Relaxed point defects in Cu3VS4 (P-43m)

Each is one defect in a periodic cell, named by the atoms that it adds and removes. Nearby atoms may have rearranged, and its site needn't be the most stable one. Unless it was free, the lattice is the bulk crystal's, which may come from another functional.

One Cu vacancy (Cu23S32V8, charge +1, atomic moments summing to 1.6 μB), relaxed in r2SCAN:
63
Lattice="10.7501 0 0 0 10.7501 0 0 0 10.7501" pbc="T T T"
Cu 2.682 2.67 0.001
Cu 8.071 2.706 0.005
S 1.448 1.419 1.416
S 6.805 1.423 1.422
S 3.954 3.959 1.416
S 9.317 3.957 1.421
S 1.424 6.792 1.416
S 6.794 6.799 1.408
S 3.959 9.328 1.409
S 9.328 9.337 1.417
Cu 2.682 0.004 2.667
Cu 8.07 0.005 2.707
V 2.65 2.688 2.685
Cu 5.376 2.686 2.684
V 8.106 2.69 2.69
Cu 2.682 5.365 2.706
Cu 8.071 5.367 2.665
Cu 0.001 8.06 2.685
V 2.694 8.061 2.687
Cu 5.375 8.059 2.687
V 8.058 8.066 2.688
S 1.43 3.949 3.945
S 3.952 1.42 3.957
S 9.315 1.421 3.957
S 6.8 3.959 3.957
S 3.961 6.795 3.967
S 9.327 6.792 3.96
S 1.425 9.332 3.957
S 6.789 9.327 3.965
Cu 2.679 2.706 5.362
Cu 8.071 2.668 5.366
Cu 2.69 8.06 5.375
Cu 8.065 8.061 5.375
S 1.424 1.417 6.791
S 6.795 1.41 6.798
S 3.96 3.968 6.794
S 9.328 3.962 6.791
S 1.413 6.79 6.788
S 6.791 6.792 6.79
S 3.96 9.337 6.788
S 9.338 9.337 6.789
Cu 0.001 2.686 8.059
V 2.692 2.69 8.058
Cu 5.376 2.688 8.057
V 8.059 2.689 8.065
Cu 2.69 5.378 8.059
Cu 8.065 5.377 8.06
Cu 0.001 8.061 8.061
V 2.686 8.064 8.061
Cu 5.376 8.062 8.061
V 8.066 8.064 8.062
Cu 2.689 10.747 8.06
Cu 8.065 10.748 8.062
S 3.958 1.412 9.326
S 9.328 1.418 9.335
S 1.424 3.961 9.329
S 6.791 3.965 9.326
S 3.96 6.792 9.336
S 9.338 6.79 9.336
S 1.415 9.336 9.333
S 6.794 9.334 9.334
Cu 2.688 8.062 10.746
Cu 8.065 8.062 10.747

One Cu vacancy (Cu23S32V8, atomic moments summing to 0.8 μB), loosely relaxed in r2SCAN:
63
Lattice="10.7501 0 0 0 10.7501 0 0 0 10.7501" pbc="T T T"
Cu 2.683 2.667 0.007
Cu 8.07 2.706 0.007
S 1.426 1.429 1.426
S 6.797 1.421 1.416
S 9.326 3.949 1.424
S 3.956 3.958 1.415
S 1.422 6.79 1.417
S 6.791 6.796 1.41
S 3.961 9.332 1.41
S 9.33 9.337 1.416
Cu 2.683 0.009 2.666
Cu 8.07 0.009 2.706
V 2.648 2.69 2.686
Cu 5.377 2.687 2.686
V 8.103 2.689 2.687
Cu 2.682 5.364 2.707
Cu 8.071 5.366 2.666
Cu 0.002 8.062 2.687
V 2.693 8.062 2.687
Cu 5.376 8.061 2.687
V 8.059 8.065 2.686
S 9.327 1.428 3.948
S 1.419 3.944 3.943
S 3.955 1.42 3.958
S 6.798 3.958 3.958
S 3.962 6.794 3.964
S 9.33 6.791 3.958
S 1.424 9.335 3.956
S 6.79 9.331 3.962
Cu 2.682 2.708 5.362
Cu 8.071 2.667 5.364
Cu 2.69 8.062 5.374
Cu 8.064 8.062 5.374
S 1.421 1.42 6.787
S 6.79 1.412 6.793
S 3.963 3.964 6.791
S 9.331 3.957 6.787
S 1.415 6.789 6.788
S 6.791 6.79 6.789
S 3.961 9.336 6.789
S 9.337 9.337 6.788
Cu 2.689 0.001 8.061
Cu 8.064 0 8.062
Cu 0.002 2.687 8.061
V 2.693 2.689 8.06
Cu 5.376 2.688 8.06
V 8.059 2.688 8.062
Cu 2.69 5.375 8.061
Cu 8.064 5.374 8.061
Cu 0.001 8.062 8.061
V 2.688 8.063 8.061
Cu 5.376 8.062 8.061
V 8.066 8.063 8.061
S 3.962 1.413 9.331
S 9.332 1.419 9.336
S 1.423 3.956 9.335
S 6.789 3.961 9.33
S 3.961 6.79 9.335
S 9.337 6.789 9.335
S 1.417 9.335 9.333
S 6.793 9.334 9.333
Cu 2.689 8.062 10.748
Cu 8.064 8.062 10.748

One Cu vacancy (Cu47S64V16, charge -1), relaxed in r2SCAN:
127
Lattice="10.7501 10.7501 0 10.7501 0 -10.7501 0 10.7501 -10.7501" pbc="T T T"
S 12.164 12.184 -20.067
S 14.711 14.716 -20.09
S 17.538 17.539 -20.088
S 20.082 20.093 -20.079
Cu 10.75 8.067 -18.813
Cu 8.064 10.761 -18.791
V 13.403 13.439 -18.813
Cu 16.117 13.438 -18.813
Cu 13.438 16.114 -18.791
V 18.81 18.817 -18.814
S 9.336 12.181 -17.559
S 12.165 14.694 -17.559
S 12.17 9.343 -17.548
S 14.709 12.163 -17.536
S 17.539 14.708 -17.542
S 14.713 17.543 -17.538
S 20.086 17.541 -17.541
S 17.537 20.082 -17.538
Cu 8.063 8.063 -16.125
Cu 13.435 8.065 -16.127
Cu 8.063 13.412 -16.138
Cu 13.438 13.465 -16.138
S 12.164 6.789 -14.711
S 9.337 9.337 -14.713
S 14.711 9.337 -14.712
S 6.785 12.16 -14.708
S 12.169 12.173 -14.72
S 17.538 12.162 -14.711
S 9.331 14.702 -14.72
S 14.715 14.716 -14.708
S 20.088 14.711 -14.71
S 12.164 17.538 -14.712
S 17.539 17.538 -14.712
S 14.712 20.087 -14.711
Cu 10.751 2.688 -13.434
Cu 8.063 5.375 -13.439
Cu 13.435 5.373 -13.436
Cu 5.375 8.063 -13.438
V 8.065 8.063 -13.439
Cu 10.75 8.063 -13.438
V 13.438 8.063 -13.438
Cu 8.063 10.749 -13.438
Cu 13.435 10.752 -13.441
V 8.06 13.437 -13.443
Cu 10.75 13.438 -13.442
V 13.44 13.438 -13.443
Cu 16.126 13.439 -13.438
V 18.811 13.437 -13.434
Cu 13.438 16.126 -13.437
V 13.436 18.813 -13.438
S 12.17 3.952 -12.157
S 9.335 6.79 -12.165
S 14.709 6.791 -12.165
S 6.791 9.335 -12.165
S 12.165 9.336 -12.165
S 17.541 9.335 -12.165
S 3.963 12.163 -12.168
S 9.336 12.165 -12.167
S 14.711 12.164 -12.166
S 20.08 12.173 -12.158
S 6.789 14.711 -12.166
S 12.164 14.71 -12.166
S 17.538 14.712 -12.168
S 9.335 17.539 -12.165
S 14.71 17.541 -12.165
S 12.165 20.086 -12.164
Cu 2.688 8.062 -10.75
Cu 8.063 8.063 -10.751
Cu 8.062 13.437 -10.751
Cu 13.439 13.438 -10.751
Cu 8.063 2.709 -10.738
Cu 13.435 8.061 -10.748
Cu 2.688 13.415 -10.737
Cu 8.065 18.814 -10.749
S 9.337 3.941 -9.319
S 6.785 6.792 -9.34
S 12.169 6.781 -9.329
S 3.964 9.334 -9.339
S 9.338 9.335 -9.337
S 14.713 9.336 -9.338
S 6.787 12.165 -9.335
S 12.164 12.163 -9.337
S 17.54 12.158 -9.341
S 9.337 14.712 -9.338
S 14.714 14.71 -9.334
S 12.162 17.54 -9.336
Cu 5.384 2.687 -8.063
V 8.098 2.686 -8.063
Cu 2.689 5.376 -8.063
Cu 8.063 5.361 -8.089
V 2.689 8.067 -8.063
Cu 5.375 8.062 -8.064
V 8.06 8.057 -8.064
Cu 10.75 8.058 -8.063
V 13.44 8.058 -8.063
Cu 16.125 8.063 -8.062
Cu 8.061 10.749 -8.064
Cu 13.439 10.749 -8.062
Cu 2.687 10.763 -8.085
V 8.061 13.437 -8.064
Cu 10.75 13.438 -8.063
V 13.44 13.437 -8.063
Cu 8.062 16.126 -8.063
S 6.792 3.963 -6.786
S 3.961 6.79 -6.789
S 9.329 6.781 -6.8
S 6.789 9.335 -6.789
S 12.164 9.334 -6.79
S 9.335 12.164 -6.79
S 14.712 12.167 -6.792
S 12.165 14.711 -6.789
Cu 2.689 2.687 -5.374
Cu 8.065 8.06 -5.378
Cu 13.438 8.063 -5.375
Cu 8.062 13.438 -5.374
S 3.963 3.963 -3.961
S 6.79 6.787 -3.962
S 9.337 9.336 -3.963
S 12.163 12.164 -3.96
Cu 2.688 0 -2.688
V 2.69 2.688 -2.683
Cu 5.375 2.686 -2.688
Cu 8.065 5.373 -2.691
Cu 5.376 8.062 -2.688
V 8.063 8.062 -2.689
Cu 10.75 8.062 -2.688
Cu 8.066 10.751 -2.686
